Relaxed structures: monolayer PtS2 on NiSi2(110)

The learned potential PET-MAD placed the sheet on the contact. DFT then relaxed the sheet and the contact's outer planes.

The sheet on a slab of the contact (Ni35Pt13S26Si70), relaxed in r2SCAN+rVV10:
144
Lattice="-1.7616 9.1538 0 -14.0931 -6.1025 0 0 0 27.0675" pbc="T T F"
Si -10.192 -3.705 7.04
Si -12.583 -2.615 7.04
Si -6.292 -1.308 7.04
Si -8.682 -0.218 7.04
Si 0 0 7.04
Si -11.073 0.872 7.04
Si -2.391 1.09 7.04
Si -13.464 1.962 7.04
Si -4.782 2.179 7.04
Si -7.172 3.269 7.04
Si -9.563 4.359 7.04
Si -0.881 4.577 7.04
Si -3.272 5.667 7.04
Si -5.662 6.756 7.04
Ni -12.143 -4.904 7.121
Ni -10.633 -1.417 7.121
Ni -4.341 -0.109 7.121
Ni -9.123 2.071 7.121
Ni -2.831 3.378 7.121
Ni -7.613 5.558 7.121
Ni -1.321 6.865 7.121
Si -13.338 -4.359 8.953
Si -7.047 -3.051 8.953
Ni -13.778 -2.071 9.027
Si -9.437 -1.962 8.953
Si -11.828 -0.872 8.953
Ni -7.487 -0.763 9.027
Si -3.146 -0.654 8.953
Si -14.219 0.218 8.953
Si -5.537 0.436 8.953
Ni -1.195 0.545 9.027
Ni -12.269 1.417 9.027
Si -7.927 1.526 8.953
Si -10.318 2.615 8.953
Ni -5.977 2.724 9.027
Si -1.636 2.833 8.953
Si -12.709 3.705 8.953
Si -4.027 3.923 8.953
Ni -10.759 4.904 9.027
Si -6.417 5.013 8.953
Ni -4.467 6.212 9.027
Si -2.517 7.41 8.953
Ni -12.143 -4.904 10.909
Si -10.192 -3.705 10.893
Si -12.583 -2.615 10.893
Ni -10.633 -1.417 10.909
Si -6.292 -1.308 10.893
Si -8.682 -0.218 10.893
Ni -4.341 -0.109 10.909
Si 0 0 10.893
Si -11.073 0.872 10.893
Si -2.391 1.09 10.893
Si -13.464 1.962 10.893
Ni -9.123 2.071 10.909
Si -4.782 2.179 10.893
Si -7.172 3.269 10.893
Ni -2.831 3.378 10.909
Si -9.563 4.359 10.893
Si -0.881 4.577 10.893
Ni -7.613 5.558 10.909
Si -3.272 5.667 10.893
Si -5.662 6.756 10.893
Ni -1.321 6.865 10.909
Ni -13.778 -2.071 12.746
Ni -7.487 -0.763 12.746
Ni -1.195 0.545 12.746
Ni -12.269 1.417 12.746
Ni -5.977 2.724 12.746
Ni -10.759 4.904 12.746
Ni -4.467 6.212 12.746
Si -13.338 -4.359 12.879
Si -7.047 -3.051 12.879
Si -9.437 -1.962 12.879
Si -11.828 -0.872 12.879
Si -3.146 -0.654 12.879
Si -14.219 0.218 12.879
Si -5.537 0.436 12.879
Si -7.927 1.526 12.879
Si -10.318 2.615 12.879
Si -1.636 2.833 12.879
Si -12.709 3.705 12.879
Si -4.027 3.923 12.879
Si -6.417 5.013 12.879
Si -2.517 7.41 12.879
Si -10.166 -3.709 14.702
Si -12.693 -2.587 14.736
Si -8.612 -0.248 14.715
Ni -4.373 -0.135 14.712
Si -0.112 0.028 14.748
Si -11.171 0.904 14.743
Si -13.424 1.936 14.739
Si -7.08 3.223 14.732
Ni -2.858 3.361 14.72
Ni -12.175 -4.89 14.828
Si -14.93 -1.564 14.778
Ni -10.655 -1.4 14.831
Si -2.349 1.049 14.78
Ni -9.128 2.068 14.84
Ni -7.635 5.53 14.763
Si -3.371 5.686 14.777
Si -5.601 6.72 14.753
Ni -1.345 6.865 14.755
Si -6.377 -1.295 14.917
Si -4.864 2.179 14.902
Si -9.679 4.405 14.871
S -10.381 -1.398 17.2
S -8.629 1.72 17.201
S -12.12 -4.529 17.341
S -6.696 -1.376 17.273
S -10.295 4.648 17.293
S -6.793 4.776 17.345
S -4.947 1.734 17.389
S -3.209 -1.35 17.485
S -13.925 -1.339 17.527
S -12.188 1.644 17.454
S -1.501 1.715 17.526
S -3.24 4.738 17.56
S -1.52 7.696 17.551
Pt -8.546 -2.399 18.434
Pt -10.34 0.641 18.523
Pt -6.791 0.682 18.473
Pt -12.085 -2.418 18.568
Pt -12.085 3.678 18.622
Pt -8.567 3.709 18.562
Pt -6.789 6.782 18.636
Pt -13.841 -5.466 18.72
Pt -3.263 0.68 18.729
Pt -5.048 3.728 18.685
Pt -13.852 0.634 18.817
Pt -1.513 3.71 18.822
Pt -3.283 6.756 18.816
S -8.537 -0.38 19.689
S -10.267 -3.38 19.756
S -6.83 2.649 19.828
S -10.293 2.655 19.828
S -8.601 5.766 19.799
S -11.993 -0.431 19.888
S -5.105 -0.314 19.865
S -13.767 -3.433 19.957
S -1.518 -0.331 20.032
S -13.81 2.726 19.985
S -3.318 2.696 20.014
S -5.102 5.746 19.993
S -1.517 5.733 20.107

The sheet on a slab of the contact (Ni42Pt13S26Si84), relaxed in r2SCAN+rVV10:
165
Lattice="-1.7616 9.1538 0 -14.0931 -6.1025 0 0 0 28.9715" pbc="T T F"
Si -13.338 -4.359 7.063
Si -7.047 -3.051 7.063
Ni -13.778 -2.071 7.096
Si -9.437 -1.962 7.063
Si -11.828 -0.872 7.063
Ni -7.487 -0.763 7.096
Si -3.146 -0.654 7.063
Si -14.219 0.218 7.063
Si -5.537 0.436 7.063
Ni -1.195 0.545 7.096
Ni -12.269 1.417 7.096
Si -7.927 1.526 7.063
Si -10.318 2.615 7.063
Ni -5.977 2.724 7.096
Si -1.636 2.833 7.063
Si -12.709 3.705 7.063
Si -4.027 3.923 7.063
Ni -10.759 4.904 7.096
Si -6.417 5.013 7.063
Ni -4.467 6.212 7.096
Si -2.517 7.41 7.063
Si -10.192 -3.705 8.924
Si -12.583 -2.615 8.924
Si -6.292 -1.308 8.924
Si -8.682 -0.218 8.924
Si 0 0 8.924
Si -11.073 0.872 8.924
Si -2.391 1.09 8.924
Si -13.464 1.962 8.924
Si -4.782 2.179 8.924
Si -7.172 3.269 8.924
Si -9.563 4.359 8.924
Si -0.881 4.577 8.924
Si -3.272 5.667 8.924
Si -5.662 6.756 8.924
Ni -12.143 -4.904 9.079
Ni -10.633 -1.417 9.079
Ni -4.341 -0.109 9.079
Ni -9.123 2.071 9.079
Ni -2.831 3.378 9.079
Ni -7.613 5.558 9.079
Ni -1.321 6.865 9.079
Ni -13.778 -2.071 10.838
Ni -7.487 -0.763 10.838
Ni -1.195 0.545 10.838
Ni -12.269 1.417 10.838
Ni -5.977 2.724 10.838
Ni -10.759 4.904 10.838
Ni -4.467 6.212 10.838
Si -13.338 -4.359 10.93
Si -7.047 -3.051 10.93
Si -9.437 -1.962 10.93
Si -11.828 -0.872 10.93
Si -3.146 -0.654 10.93
Si -14.219 0.218 10.93
Si -5.537 0.436 10.93
Si -7.927 1.526 10.93
Si -10.318 2.615 10.93
Si -1.636 2.833 10.93
Si -12.709 3.705 10.93
Si -4.027 3.923 10.93
Si -6.417 5.013 10.93
Si -2.517 7.41 10.93
Si -10.192 -3.705 12.772
Si -12.583 -2.615 12.772
Si -6.292 -1.308 12.772
Si -8.682 -0.218 12.772
Si 0 0 12.772
Si -11.073 0.872 12.772
Si -2.391 1.09 12.772
Si -13.464 1.962 12.772
Si -4.782 2.179 12.772
Si -7.172 3.269 12.772
Si -9.563 4.359 12.772
Si -0.881 4.577 12.772
Si -3.272 5.667 12.772
Si -5.662 6.756 12.772
Ni -12.143 -4.904 12.865
Ni -10.633 -1.417 12.865
Ni -4.341 -0.109 12.865
Ni -9.123 2.071 12.865
Ni -2.831 3.378 12.865
Ni -7.613 5.558 12.865
Ni -1.321 6.865 12.865
Ni -13.778 -2.071 14.605
Ni -7.487 -0.763 14.605
Ni -1.195 0.545 14.605
Ni -12.269 1.417 14.605
Ni -5.977 2.724 14.605
Ni -10.759 4.904 14.605
Ni -4.467 6.212 14.605
Si -13.338 -4.359 14.814
Si -7.047 -3.051 14.814
Si -9.437 -1.962 14.814
Si -11.828 -0.872 14.814
Si -3.146 -0.654 14.814
Si -14.219 0.218 14.814
Si -5.537 0.436 14.814
Si -7.927 1.526 14.814
Si -10.318 2.615 14.814
Si -1.636 2.833 14.814
Si -12.709 3.705 14.814
Si -4.027 3.923 14.814
Si -6.417 5.013 14.814
Si -2.517 7.41 14.814
Si -14.909 -1.565 16.637
Si -6.388 -1.278 16.636
Si -8.627 -0.233 16.635
Si -11.177 0.914 16.624
Si -2.299 1.03 16.613
Si -7.129 3.264 16.597
Si -9.664 4.393 16.619
Si -5.587 6.722 16.599
Ni -1.348 6.833 16.65
Ni -12.168 -4.913 16.656
Si -10.138 -3.734 16.67
Si -12.678 -2.59 16.654
Ni -10.656 -1.398 16.707
Si -13.416 1.926 16.668
Si -4.899 2.214 16.749
Ni -2.842 3.334 16.719
Ni -4.342 -0.122 16.77
Si -0.082 -0.006 16.779
Ni -9.149 2.096 16.769
Ni -7.627 5.573 16.764
Si -3.364 5.673 16.802
S -3.881 -0.438 19.108
S -7.375 5.588 19.116
S -9.102 2.449 19.214
S -5.553 2.496 19.213
S -2.078 2.637 19.191
S -3.718 5.615 19.178
S -1.962 8.715 19.249
S -14.33 -0.453 19.314
S -7.41 -0.522 19.341
S -12.574 -3.552 19.384
S -9.146 -3.517 19.385
S -10.841 -0.601 19.369
S -12.597 2.599 19.356
Pt -5.58 -1.525 20.436
Pt -5.548 4.588 20.366
Pt -3.794 7.676 20.369
Pt -14.383 -4.537 20.525
Pt -7.323 1.503 20.525
Pt -3.817 1.552 20.46
Pt -9.084 4.557 20.454
Pt -2.037 4.626 20.506
Pt -12.617 -1.521 20.633
Pt -10.844 1.506 20.55
Pt -14.361 1.569 20.569
Pt -10.846 -4.566 20.659
Pt -9.089 -1.545 20.669
S -5.532 6.62 21.606
S -5.534 0.492 21.739
S -2.056 0.505 21.7
S -7.282 3.597 21.671
S -3.826 3.606 21.703
S -2.09 6.681 21.739
S -7.251 -2.606 21.777
S -14.423 -2.513 21.83
S -9.073 0.54 21.848
S -10.79 3.527 21.806
S -10.857 -2.546 21.941
S -12.618 0.544 21.854
S -14.412 3.583 21.853
